Relaxed surfaces of TiC4Ta2V2As (P63/mmc)

Miller indices refer to the conventional cell with roughly a = 3.1 Å, c = 26.5 Å. A slab's termination, or an adsorbate's site, needn't be the most stable one. Unless it was free, the lattice is the bulk crystal's, which may come from another functional.

A (0001) slab (4 As, 16 C, 8 Ta, 4 Ti and 8 V atoms), relaxed in PBEsol:
40
Lattice="3.0902 0 0 0 5.3524 0 0 0 41.4956" pbc="T T F"
As 1.545 4.568 7.44
V 1.545 0.83 9.295
V 0 3.612 9.252
C 1.545 2.671 10.219
C 0 5.342 10.256
Ta 0 1.784 11.557
Ta 1.545 4.448 11.579
C 1.545 0.891 12.869
C 0 3.559 12.873
Ti 1.545 2.67 14.087
Ti 0 5.346 14.093
C 0 1.779 15.337
C 1.545 4.456 15.337
Ta 1.545 0.888 16.646
Ta 0 3.564 16.646
C 1.545 2.672 17.947
C 0 5.348 17.947
V 0 1.779 18.942
V 1.545 4.457 18.942
As 1.545 0.887 20.748
As 0 3.564 20.747
V 0 1.781 22.553
V 1.545 4.455 22.554
C 1.545 2.672 23.548
C 0 5.348 23.548
Ta 0 3.564 24.85
Ta 1.545 0.888 24.85
C 0 1.78 26.159
C 1.545 4.455 26.158
Ti 1.545 2.67 27.403
Ti 0 5.347 27.409
C 1.545 0.883 28.623
C 0 3.567 28.627
Ta 0 1.772 29.916
Ta 1.545 4.46 29.938
C 1.545 2.666 31.239
C 0 5.347 31.276
V 1.545 0.936 32.244
V 0 3.507 32.201
As 0 1.892 34.055

A (0001) slab (2 As, 8 C, 4 Ta, 2 Ti and 4 V atoms), relaxed in PBEsol with the first 12 atoms held:
20
Lattice="3.0902 0 0 -1.5451 2.6762 0 0 0 39.6803" pbc="T T F"
Ti 0 0 12.284
C 1.545 0.892 13.515
Ta 0 1.784 14.827
C 0 0 16.132
V 1.545 0.892 17.117
As 0 1.784 18.932
V 1.545 0.892 20.748
C 0 0 21.733
Ta 0 1.784 23.038
C 1.545 0.892 24.35
Ti 0 0 25.581
C 0 1.784 26.813
V 0 1.784 7.495
C 0 0 8.409
Ta 1.545 0.892 9.783
C 0 1.784 11.071
Ta 1.545 0.892 28.115
C 0 0 29.432
V 0 1.784 30.42
As 1.545 0.892 32.355
